Relaxed surfaces of Sn2VNbO6B4N4 (P312)

Miller indices refer to the conventional cell with roughly a = 5.1 Å, c = 12.3 Å. A slab's termination, or an adsorbate's site, needn't be the most stable one. Unless it was free, the lattice is the bulk crystal's, which may come from another functional.

A (0001) slab (8 B, 8 N, 2 Nb, 12 O, 4 Sn and 2 V atoms), relaxed in r2SCAN with the first 12 atoms held:
36
Lattice="5.0303 0 0 0 8.7089 0 0 0 23.3081" pbc="T T F"
Nb 2.658 1.515 9.693
V 0.143 2.878 9.693
Nb 0.143 5.869 9.693
V 2.658 7.232 9.693
O 1.897 -0.001 10.76
O 4.324 1.525 10.814
O 4.412 4.354 10.76
O 1.809 5.879 10.814
O 1.813 2.841 10.858
O 4.328 7.195 10.858
Sn 0.192 0.023 11.996
Sn 2.707 4.377 11.996
Sn 0.094 0.023 7.39
Sn 2.609 4.377 7.39
O 3.503 2.841 8.528
O 0.987 7.195 8.528
O 3.419 0 8.626
O 0.992 1.525 8.573
O 0.904 4.354 8.626
O 3.508 5.879 8.573
B 1.487 0.866 15.896
B 4.003 0.866 15.896
N 0.23 1.592 15.899
N 2.745 1.592 15.892
B 0.23 3.043 15.899
B 2.745 3.044 15.896
N 1.487 3.769 15.9
N 4.003 3.769 15.9
B 1.488 5.221 15.896
B 4.002 5.22 15.896
N 0.23 5.946 15.892
N 2.745 5.946 15.899
B 0.23 7.398 15.896
B 2.745 7.398 15.899
N 1.487 8.123 15.9
N 4.002 8.123 15.9

A (2-1-13) slab (24 B, 24 N, 6 Nb, 36 O, 12 Sn and 6 V atoms), relaxed in r2SCAN with the first 59 atoms held:
108
Lattice="8.7089 0 0 -4.3544 14.484 0 0 0 30.0514" pbc="T T F"
Sn 4.377 4.817 11.714
N 1.439 0.172 11.852
B 2.89 0.172 11.852
N 5.793 0.172 11.852
B 7.245 0.172 11.852
Sn 0.023 10.011 11.99
O -0.001 8.078 12.824
O 2.841 8.205 12.802
O 5.879 8.169 12.776
V -1.476 6.771 12.933
Nb 1.515 6.771 12.933
B -3.642 14.013 12.932
N -0.739 14.013 12.933
B 0.712 14.013 12.933
N 3.615 14.013 12.933
O -0.001 5.465 13.042
O 2.841 5.338 13.064
O 5.879 5.374 13.09
Sn 0.023 3.531 13.876
N -2.916 13.371 14.014
B -1.464 13.371 14.014
N 1.439 13.371 14.014
B 2.89 13.371 14.014
Sn 4.377 8.726 14.152
O 1.525 6.883 14.937
O 4.354 6.792 14.986
O -1.513 6.919 14.964
V 2.878 5.486 15.095
Nb 5.869 5.486 15.095
B -3.642 12.728 15.095
N -0.739 12.728 15.095
B 0.712 12.728 15.094
N 3.615 12.728 15.095
O 7.195 4.053 15.226
O 4.354 4.18 15.204
O 1.525 4.089 15.252
Sn 4.377 2.246 16.037
N -2.916 12.085 16.176
B -1.465 12.085 16.176
N 1.438 12.085 16.176
B 2.89 12.085 16.176
Sn 0.023 7.44 16.314
O -0.001 5.507 17.148
O 2.841 5.634 17.126
O 5.879 5.598 17.099
Nb 1.515 4.2 17.257
V 7.232 4.2 17.257
N -0.739 11.442 17.256
B 0.712 11.442 17.257
N 3.615 11.443 17.257
B 5.067 11.443 17.256
O 2.841 2.767 17.388
O 5.879 2.803 17.414
O -0.001 2.894 17.366
Sn 0.023 0.96 18.199
N -2.916 10.8 18.338
B -1.464 10.8 18.338
N 1.439 10.8 18.338
B 2.89 10.8 18.338
Sn 4.529 8.349 7.384
O 5.649 10.137 7.946
O 2.898 10.753 8.154
O -0.015 10.684 8.378
O 0.102 8.175 8.504
V -1.417 9.417 8.635
O 2.879 8.108 8.743
Nb 1.504 9.68 8.743
O 6.007 7.768 8.785
Sn 4.571 11.267 9.33
Sn 0.118 6.262 9.464
O 4.449 9.447 10.553
O -1.452 9.52 10.557
O 1.609 9.701 10.624
Nb 5.868 7.997 10.719
V 2.99 8.17 10.705
N 3.554 0.831 10.754
N 7.909 0.83 10.752
O -1.411 6.699 10.906
O 4.389 6.743 10.885
O 1.557 6.824 10.934
B 0.451 0.656 11.033
B 4.805 0.658 11.032
Sn 4.362 6.099 18.532
O 1.645 4.327 19.249
Nb 5.835 2.719 19.329
O 4.395 4.174 19.273
V 2.92 2.761 19.401
N -0.735 10.144 19.392
B 0.714 10.128 19.395
N 3.619 10.149 19.396
B 5.068 10.137 19.402
O 7.111 1.358 19.462
O 7.218 4.094 19.457
O 1.235 1.828 19.691
O 4.348 1.856 20.16
N 1.435 9.438 20.444
B -1.473 9.468 20.418
B 2.882 9.472 20.42
N 5.789 9.457 20.456
Sn 0.236 3.544 20.627
N -0.727 8.748 21.461
B 0.729 8.701 21.517
B 5.083 8.724 21.532
N 3.627 8.779 21.482
B -1.71 8.208 22.253
B 2.646 8.217 22.26
N 1.404 7.98 22.551
N 5.758 7.998 22.563

A (10-13) slab (16 B, 16 N, 4 Nb, 24 O, 8 Sn and 4 V atoms, net moment 2 μB), relaxed in r2SCAN with the first 36 atoms held:
72
Lattice="5.0303 0 0 2.3721 18.0455 0 0 0 29.4405" pbc="T T F"
O 6.701 13.862 11.845
O 3.365 17.638 12.287
B 2.587 7.254 12.537
B 5.102 7.255 12.538
O 4.269 15.024 12.818
N 1.329 7.779 13.038
N 3.844 7.78 13.038
Nb 5.03 16.858 13.091
O 3.503 0.576 13.162
Sn 2.609 2.473 13.398
Sn 2.564 14.188 13.729
O 6.696 16.092 13.909
B 1.329 8.83 14.039
B 3.845 8.83 14.039
V 2.515 17.844 14.031
O 0.904 1.604 14.277
N 2.587 9.356 14.54
N 5.102 9.356 14.54
O 4.185 17.014 14.849
O 3.508 2.745 15.291
B 2.587 10.407 15.542
B 5.102 10.406 15.542
O 4.412 0.131 15.822
N 3.844 10.931 16.042
N 6.359 10.932 16.042
Nb 5.173 1.964 16.095
O 0.988 3.728 16.167
Sn 5.124 5.625 16.402
Sn 5.079 17.341 16.733
O 1.809 1.199 16.913
V 2.658 2.951 17.035
B 3.844 11.982 17.043
B 6.36 11.982 17.044
O 3.419 4.756 17.281
N 2.587 12.508 17.544
N 5.102 12.508 17.544
Sn 4.394 14.911 8.087
O 3.331 13.166 8.388
O 5.911 14.217 9.363
Nb 2.425 13.219 10.016
O 3.483 15.262 10.044
O 1.662 11.504 10.145
Sn 2.514 17.224 10.392
Sn 4.936 10.919 10.977
B 1.33 5.671 11.083
B 3.843 5.671 11.083
O 4.104 12.752 11.081
V 5.044 14.604 11.148
O 5.815 16.473 11.258
N 2.587 6.194 11.539
N 5.102 6.185 11.545
O 4.331 2.104 17.82
O 1.06 5.795 18.343
B 2.583 13.683 18.422
B 5.098 13.678 18.417
O 1.868 3.131 18.842
N 3.845 14.279 18.826
N 6.349 14.277 18.828
Nb 2.761 4.923 19.254
O 3.684 6.615 19.549
B 3.849 15.583 19.495
B 6.338 15.581 19.497
Sn 5.264 2.072 19.628
N 2.577 16.209 19.774
N 5.093 16.284 19.775
V 5.181 5.681 19.928
O 4.364 3.935 20.04
B 5.096 17.787 20.018
N 1.413 0.362 20.066
N 4.02 0.365 20.113
B 2.569 17.627 20.052
O 1.699 5.171 20.79

A (11-23) slab (24 B, 24 N, 6 Nb, 36 O, 12 Sn and 6 V atoms), relaxed in r2SCAN with the first 54 atoms held:
108
Lattice="8.7089 0 0 -4.3544 14.6323 0 0 0 28.9512" pbc="T T F"
O -1.513 5.834 11.67
O 1.525 5.793 11.689
O 4.354 5.794 11.793
Sn 0.023 7.272 11.833
N -2.916 11.942 11.931
B -1.465 11.942 11.931
N 1.438 11.942 11.931
B 2.89 11.942 11.931
Sn 4.377 1.979 12.03
O -0.001 3.457 12.069
O 2.841 3.417 12.192
O 5.879 3.458 12.173
V 2.878 5.286 13.001
Nb 5.869 5.286 13.001
B -3.642 12.602 13.001
N -0.739 12.602 13.001
B 0.712 12.603 13.001
N 3.615 12.603 13.001
O 5.879 7.115 13.829
O 2.841 7.155 13.81
O -0.001 7.116 13.933
Sn 4.377 8.593 13.972
N -2.916 13.263 14.071
B -1.464 13.263 14.071
N 1.439 13.263 14.071
B 2.89 13.263 14.071
Sn 0.023 3.301 14.169
O 4.354 4.778 14.209
O 7.195 4.739 14.332
O 1.525 4.779 14.312
V -1.476 6.608 15.141
Nb 1.515 6.608 15.141
B -3.642 13.924 15.141
N -0.739 13.924 15.141
B 0.712 13.924 15.141
N 3.615 13.924 15.141
O -1.513 8.477 15.95
O 1.525 8.437 15.969
O 4.354 8.438 16.073
Sn 0.023 9.915 16.112
N -2.916 14.585 16.211
B -1.465 14.585 16.211
N 1.438 14.585 16.211
B 2.89 14.585 16.211
Sn 4.377 4.623 16.309
O -0.001 6.1 16.349
O 2.841 6.061 16.472
O 5.879 6.101 16.452
B 0.712 0.613 17.281
N 3.615 0.613 17.281
B 5.067 0.614 17.281
N 7.97 0.614 17.281
V 2.878 7.93 17.281
Nb 5.869 7.93 17.281
O 7.132 2.898 7.352
Sn 0.144 4.092 7.407
O 4.26 2.867 7.52
O 1.195 2.325 7.786
Nb 5.778 2.87 8.62
V 2.865 2.567 8.729
Sn 0.1 1.027 9.148
O 2.824 4.403 9.466
O 5.836 4.565 9.454
O 0.011 4.35 9.587
Sn 4.214 5.991 9.707
N -2.944 10.514 9.792
N 1.41 10.571 9.754
O 4.379 2.009 9.888
O 7.154 2.12 9.937
B -1.699 10.73 10.081
B 2.655 10.767 10.058
O 1.601 2.018 10.275
V 7.251 3.937 10.816
B 0.739 11.245 10.825
B 5.094 11.227 10.837
Nb 1.488 3.884 10.873
N -0.717 11.273 10.87
N 3.638 11.276 10.867
O -2.735 9.822 17.885
O 0.034 9.831 18.239
O 2.802 9.76 18.233
N 1.443 1.279 18.331
B 2.892 1.285 18.338
N 5.797 1.273 18.335
B 7.246 1.279 18.341
Sn -0.104 5.874 18.43
O 4.362 7.496 18.519
O 1.492 7.299 18.662
O -1.516 7.435 18.687
Sn 4.486 10.814 19
B 0.705 1.938 19.367
B 5.059 1.947 19.36
N 3.612 1.964 19.395
N 7.967 1.956 19.4
V -1.48 9.292 19.418
Nb 1.446 8.99 19.521
N 1.45 2.627 20.431
N 5.805 2.651 20.416
O 5.553 9.492 20.368
B 2.907 2.681 20.482
B 7.262 2.674 20.487
O -0.073 9.037 20.623
Sn 4.513 7.713 20.713
O 2.782 8.885 20.8
B 0.469 3.149 21.236
B 4.824 3.185 21.214
N -0.773 3.36 21.544
N 3.581 3.395 21.521
